Relaxed point defects in Ag2Zn3F8 (C2/m)

Each is one defect in a periodic cell, named by the atoms that it adds and removes. Nearby atoms may have rearranged, and its site needn't be the most stable one. Unless it was free, the lattice is the bulk crystal's, which may come from another functional.

Ca in place of one Ag atom (Ag11CaF48Zn18, charge +1), loosely relaxed in r2SCAN:
78
Lattice="0.5069 0 -10.5417 5.4706 9.3666 0.0689 5.4706 -9.3666 0.0689" pbc="T T T"
Ag 3.606 0.002 -10.499
Ag 2.908 -3.222 -10.435
Zn 5.945 -3.096 -10.442
Ag 8.444 0.001 -10.361
Zn 5.945 3.098 -10.442
Ag 2.909 3.223 -10.437
F 1.609 -1.395 -9.568
F 1.612 1.394 -9.566
F 6.944 -1.647 -9.458
F 6.943 1.646 -9.461
F 7.011 -4.45 -9.425
F 7.013 4.448 -9.422
F 4.798 -3.1 -8.723
F 10.378 -0.002 -8.742
F 4.799 3.097 -8.723
F 4.764 -6.245 -8.624
F 4.763 6.242 -8.623
F 4.625 -0.001 -8.383
Zn 5.896 -7.734 -7.905
Zn 5.894 7.736 -7.904
Zn 5.816 -4.728 -7.835
Zn 5.811 -1.5 -7.804
Zn 5.81 1.505 -7.807
Zn 5.818 4.733 -7.833
F 6.95 -6.223 -7.118
F 6.952 6.233 -7.117
F 6.86 0.007 -6.993
F 1.529 0.006 -6.946
F 6.802 -3.057 -6.848
F 6.801 3.065 -6.848
F 4.666 -4.531 -6.193
F 10.204 -1.401 -6.204
F 10.206 1.406 -6.205
F 4.67 4.537 -6.191
F 4.538 -1.674 -6.117
F 4.532 1.682 -6.118
Ag 8.745 -3.027 -5.26
Ca 3.268 -0.005 -5.289
Ag 8.743 3.029 -5.263
Ag 2.619 -3.397 -5.165
Zn 5.632 -3.101 -5.169
Zn 11.174 0.003 -5.21
Zn 5.633 3.105 -5.168
Ag 2.621 3.401 -5.167
Ag 8.156 0 -5.025
F 1.51 -1.336 -4.406
F 1.512 1.337 -4.403
F 6.679 -1.676 -4.203
F 6.673 1.671 -4.207
F 6.72 -4.414 -4.133
F 6.726 4.41 -4.13
F 4.508 -3.116 -3.461
F 10.182 -0.003 -3.484
F 4.508 3.11 -3.461
F 4.608 -6.298 -3.4
F 4.457 -0.002 -3.376
F 4.609 6.291 -3.398
Zn 5.757 -7.75 -2.636
Zn 5.756 7.752 -2.639
Zn 5.561 -4.74 -2.532
Zn 5.576 -1.514 -2.533
Zn 5.575 1.517 -2.534
Zn 5.568 4.742 -2.532
F 6.778 -6.216 -1.904
F 6.783 6.225 -1.906
F 1.264 0.004 -1.801
F 6.646 0.004 -1.802
F 6.602 -3.097 -1.596
F 6.603 3.107 -1.596
F 4.439 -4.549 -0.9
F 4.386 -1.734 -0.937
F 10.027 -1.399 -0.941
F 10.029 1.403 -0.939
F 4.384 1.74 -0.94
F 4.444 4.555 -0.899
Zn 0.088 0.001 -0.068
Ag 8.52 -3.002 -0.016
Ag 8.52 3.003 -0.017

Ca in place of one Ag atom (Ag11CaF48Zn18, charge -1), loosely relaxed in r2SCAN:
78
Lattice="0.5069 0 -10.5417 5.4706 9.3666 0.0689 5.4706 -9.3666 0.0689" pbc="T T T"
Zn 5.973 -3.122 -10.451
Zn 5.918 2.917 -10.356
Ag 8.318 0.078 -10.31
Ag 2.926 3.119 -10.336
Ag 2.88 -3.129 -10.239
F 1.566 -1.164 -9.638
F 6.78 -7.83 -9.546
F 7.156 4.234 -9.479
F 6.968 -4.518 -9.405
F 6.965 -1.698 -9.425
F 6.821 1.544 -9.23
F 4.796 -3.103 -8.755
F 10.227 -0.002 -8.764
F 4.774 3.16 -8.667
F 4.999 6.213 -8.651
F 4.505 -6.167 -8.576
F 4.59 -0.039 -8.452
Zn 5.577 -7.745 -7.952
Zn 6.164 4.778 -7.858
Zn 5.709 -4.722 -7.836
Zn 5.744 -1.485 -7.788
F 7.606 6.348 -7.84
Zn 6.087 7.676 -7.845
Zn 5.656 1.545 -7.58
F 6.717 -6.326 -7.2
F 6.725 -3.051 -6.924
F 1.519 -0.128 -6.898
F 6.762 -0.01 -6.927
F 6.578 3.173 -6.676
F 10.123 -1.316 -6.341
F 10.102 1.408 -6.161
F 4.296 1.474 -6.18
F 4.66 -4.57 -6.143
F 5.979 5.758 -6.112
F 4.536 -1.745 -6.03
Ag 2.994 3.566 -6.032
Ag 8.993 -3.268 -5.501
Ag 2.672 -3.452 -5.391
Ca 3.235 -0.085 -5.173
Zn 11.108 -0.03 -5.223
Zn 5.796 -3.205 -5.134
Ag 8.524 2.985 -5.12
Zn 5.188 4.074 -5.082
Ag 8.132 -0.094 -5.032
F 1.451 -1.402 -4.361
F 1.45 1.253 -4.409
F 6.794 1.602 -4.185
F 6.71 -4.625 -4.148
F 6.757 -1.765 -4.144
F 6.797 4.455 -3.948
F 4.568 -3.133 -3.466
F 10.146 -0.076 -3.484
F 4.569 -6.325 -3.369
F 4.464 -0.062 -3.322
F 4.647 3.144 -3.239
F 4.648 6.197 -3.234
Zn 5.754 -7.766 -2.702
Zn 5.615 -4.789 -2.554
Zn 5.649 1.519 -2.633
Zn 5.725 7.704 -2.596
Zn 5.61 -1.553 -2.522
Zn 5.642 4.703 -2.305
F 6.718 -6.303 -1.772
F 1.205 -0.01 -1.793
F 6.667 -0.024 -1.791
F 6.772 6.254 -1.677
F 6.658 -3.129 -1.569
F 6.655 3.039 -1.468
F 9.891 1.365 -1.086
F 4.482 -4.552 -0.932
F 4.42 -1.745 -0.917
F 9.928 -1.417 -0.932
F 4.458 1.598 -0.941
F 4.453 4.475 -0.708
Ag 8.573 3.022 -0.095
Ag 3.036 0.01 -0.003
Zn 10.847 0.06 0.026
Ag 8.532 -3.054 0.098

Ca in place of one Ag atom (Ag11CaF48Zn18, charge +1), relaxed in HSE06:
78
Lattice="0.5069 0 -10.5417 5.4706 9.3666 0.0689 5.4706 -9.3666 0.0689" pbc="T T T"
Ag 3.629 0.002 -10.494
Ag 2.884 -3.219 -10.431
Zn 5.951 -3.093 -10.444
Ag 8.414 0.002 -10.355
Zn 5.951 3.096 -10.443
Ag 2.884 3.222 -10.431
F 1.612 -1.388 -9.569
F 1.613 1.39 -9.57
F 6.944 -1.646 -9.459
F 6.943 1.648 -9.46
F 7.018 -4.441 -9.418
F 7.019 4.442 -9.417
F 4.802 -3.091 -8.728
F 10.384 0.001 -8.739
F 4.801 3.093 -8.727
F 4.76 -6.242 -8.615
F 4.76 6.244 -8.615
F 4.619 0.001 -8.369
Zn 5.898 -7.732 -7.904
Zn 5.897 7.734 -7.903
Zn 5.809 -4.725 -7.836
Zn 5.813 -1.5 -7.802
Zn 5.813 1.502 -7.803
Zn 5.812 4.728 -7.835
F 6.952 -6.222 -7.127
F 6.953 6.227 -7.126
F 6.871 0.002 -7.002
F 6.795 -3.061 -6.851
F 1.539 0.004 -6.931
F 6.794 3.064 -6.851
F 4.66 -4.517 -6.189
F 10.202 -1.395 -6.208
F 10.203 1.398 -6.209
F 4.663 4.522 -6.188
F 4.533 -1.664 -6.104
F 4.531 1.669 -6.104
Ag 8.772 -3.034 -5.271
Ca 3.285 -0.001 -5.292
Ag 8.772 3.037 -5.272
Ag 2.6 -3.355 -5.16
Zn 5.644 -3.1 -5.167
Zn 11.174 0.001 -5.208
Zn 5.645 3.102 -5.167
Ag 2.601 3.36 -5.163
Ag 8.128 0.001 -5.015
F 1.522 -1.315 -4.391
F 1.522 1.318 -4.391
F 6.681 -1.676 -4.2
F 6.678 1.675 -4.201
F 6.741 -4.411 -4.136
F 6.746 4.409 -4.135
F 4.514 -3.115 -3.468
F 10.181 0 -3.484
F 4.515 3.116 -3.468
F 4.611 -6.295 -3.391
F 4.442 0.001 -3.385
F 4.614 6.295 -3.391
Zn 5.752 -7.752 -2.627
Zn 5.751 7.754 -2.627
Zn 5.567 -4.738 -2.538
Zn 5.561 -1.515 -2.539
Zn 5.56 1.517 -2.538
Zn 5.571 4.741 -2.538
F 6.786 -6.219 -1.916
F 6.789 6.223 -1.918
F 1.254 0.002 -1.793
F 6.633 0.001 -1.815
F 6.595 -3.097 -1.604
F 6.596 3.101 -1.604
F 4.447 -4.542 -0.902
F 4.375 -1.74 -0.939
F 10.01 -1.393 -0.941
F 10.011 1.394 -0.941
F 4.374 1.744 -0.939
F 4.45 4.546 -0.902
Zn 0.08 0.001 -0.067
Ag 8.542 -3.027 -0.032
Ag 8.543 3.029 -0.032

Ca in place of one Ag atom (Ag11CaF48Zn18, charge -1), relaxed in HSE06:
78
Lattice="0.5069 0 -10.5417 5.4706 9.3666 0.0689 5.4706 -9.3666 0.0689" pbc="T T T"
Zn 5.98 -3.112 -10.448
Zn 5.939 2.922 -10.356
Ag 2.851 -3.125 -10.252
Ag 8.296 0.052 -10.325
Ag 2.907 3.139 -10.324
F 1.573 -1.16 -9.634
F 6.792 -7.835 -9.536
F 7.169 4.242 -9.479
F 6.957 -4.513 -9.398
F 6.984 -1.712 -9.414
F 6.862 1.553 -9.245
F 4.79 -3.087 -8.766
F 10.226 0.002 -8.771
F 4.792 3.15 -8.676
F 4.488 -6.166 -8.595
F 4.998 6.216 -8.645
F 4.615 -0.028 -8.449
Zn 5.551 -7.738 -7.96
Zn 6.17 4.778 -7.863
Zn 5.673 -4.72 -7.841
Zn 5.753 -1.487 -7.783
F 7.6 6.357 -7.836
Zn 6.088 7.679 -7.84
Zn 5.697 1.538 -7.587
F 6.689 -6.322 -7.204
F 6.806 -0.026 -6.951
F 6.701 -3.077 -6.919
F 1.526 -0.123 -6.892
F 6.608 3.163 -6.699
F 10.138 -1.326 -6.328
F 10.094 1.393 -6.16
F 4.358 1.452 -6.163
F 4.618 -4.563 -6.145
F 5.989 5.732 -6.115
F 4.536 -1.726 -6.026
Ag 2.975 3.537 -6.034
Ag 9.003 -3.287 -5.488
Ag 2.649 -3.404 -5.35
Ca 3.233 -0.075 -5.162
Zn 11.123 -0.029 -5.219
Zn 5.765 -3.212 -5.138
Ag 8.536 2.983 -5.101
Zn 5.169 4.029 -5.106
Ag 8.109 -0.095 -5.008
F 1.46 -1.391 -4.353
F 1.455 1.267 -4.408
F 6.698 -4.622 -4.155
F 6.756 -1.787 -4.151
F 6.787 1.605 -4.179
F 6.782 4.43 -3.96
F 4.564 -3.129 -3.458
F 10.149 -0.067 -3.488
F 4.568 -6.317 -3.347
F 4.455 -0.057 -3.322
F 4.628 3.142 -3.225
F 4.631 6.213 -3.223
Zn 5.755 -7.764 -2.697
Zn 5.628 1.521 -2.627
Zn 5.721 7.712 -2.594
Zn 5.628 -4.786 -2.545
Zn 5.601 -1.556 -2.533
Zn 5.629 4.702 -2.321
F 6.723 -6.303 -1.767
F 1.2 -0.008 -1.788
F 6.656 -0.027 -1.81
F 6.772 6.249 -1.704
F 6.663 -3.127 -1.566
F 6.652 3.032 -1.473
F 9.887 1.359 -1.076
F 4.486 -4.531 -0.933
F 4.424 -1.741 -0.916
F 9.922 -1.406 -0.927
F 4.447 1.61 -0.922
F 4.462 4.471 -0.707
Ag 8.594 3.051 -0.14
Ag 3.055 0 0
Zn 10.862 0.062 0.029
Ag 8.563 -3.067 0.081

Ca in place of one Ag atom (Ag11CaF48Zn18, atomic moments summing to 0.5 μB), loosely relaxed in HSE06:
78
Lattice="0.5069 0 -10.5417 5.4706 9.3666 0.0689 5.4706 -9.3666 0.0689" pbc="T T T"
Ag 2.873 -3.288 -10.374
Zn 5.92 -3.075 -10.406
Ag 3.679 0.011 -10.385
Zn 5.923 3.047 -10.419
Ag 2.875 3.306 -10.434
Ag 8.401 -0.015 -10.332
F 1.664 -1.359 -9.632
F 1.651 1.414 -9.615
F 7.033 -4.382 -9.375
F 6.853 -1.59 -9.421
F 6.84 1.559 -9.429
F 7.047 4.345 -9.394
F 10.431 0.006 -8.787
F 4.779 -3.098 -8.671
F 4.777 3.092 -8.688
F 4.803 6.227 -8.69
F 4.795 -6.233 -8.624
F 4.523 -0.001 -8.189
Zn 5.934 7.73 -7.988
Zn 5.947 -7.731 -7.944
Zn 5.825 -4.727 -7.809
Zn 5.816 4.725 -7.845
Zn 5.787 -1.501 -7.735
Zn 5.784 1.501 -7.733
F 7.004 -6.227 -7.153
F 7.03 6.227 -7.247
F 1.58 0.006 -6.976
F 6.833 0 -6.92
F 6.79 -3.058 -6.814
F 6.797 3.065 -6.834
F 10.282 -1.448 -6.281
F 10.246 1.386 -6.269
F 4.727 4.597 -6.158
F 4.699 -4.569 -6.147
F 4.502 -1.725 -6.055
F 4.511 1.743 -6.056
Ag 2.602 -3.399 -5.25
Ca 3.304 0.011 -5.346
Zn 11.171 -0.024 -5.263
Ag 8.788 2.958 -5.279
Ag 8.785 -2.958 -5.242
Ag 2.627 3.418 -5.176
Zn 5.651 -3.128 -5.117
Zn 5.674 3.154 -5.129
Ag 8.117 -0.004 -4.906
F 1.537 1.32 -4.458
F 1.551 -1.324 -4.442
F 6.628 -1.668 -4.15
F 6.641 1.679 -4.169
F 6.758 -4.408 -4.075
F 6.792 4.425 -4.072
F 10.232 -0.009 -3.512
F 4.631 -6.291 -3.396
F 4.488 -3.145 -3.432
F 4.379 0.005 -3.393
F 4.513 3.159 -3.442
F 4.652 6.293 -3.366
Zn 5.81 -7.747 -2.686
Zn 5.824 7.754 -2.652
Zn 5.552 -4.746 -2.499
Zn 5.478 -1.516 -2.518
Zn 5.499 1.517 -2.534
Zn 5.6 4.748 -2.488
F 6.817 -6.216 -1.931
F 6.824 6.229 -1.878
F 1.313 0.014 -1.84
F 6.543 -0.002 -1.774
F 6.554 -3.079 -1.57
F 6.571 3.069 -1.575
F 10.063 -1.383 -0.979
F 10.065 1.424 -0.999
F 4.302 -1.761 -0.915
F 4.302 1.755 -0.942
F 4.474 4.557 -0.851
F 4.459 -4.573 -0.842
Ag 8.545 -2.968 -0.104
Zn 0.113 0.031 -0.13
Ag 8.542 2.956 -0.034
